Relaxed crystal structures

As2Se3 (P21/c), relaxed in r2SCAN+rVV10:
{"group": "P2_1/c", "cell": {"a": 4.327, "b": 10.001, "c": 12.799, "beta": 109.23}, "sites": [["As", "4e", 0.1074, 0.1756, 0.4892], ["As", "4e", 0.374, 0.1972, 0.7646], ["Se", "4e", 0.1291, 0.6195, 0.5972], ["Se", "4e", 0.3164, 0.0914, 0.3468], ["Se", "4e", 0.4409, 0.7022, 0.3782]]}
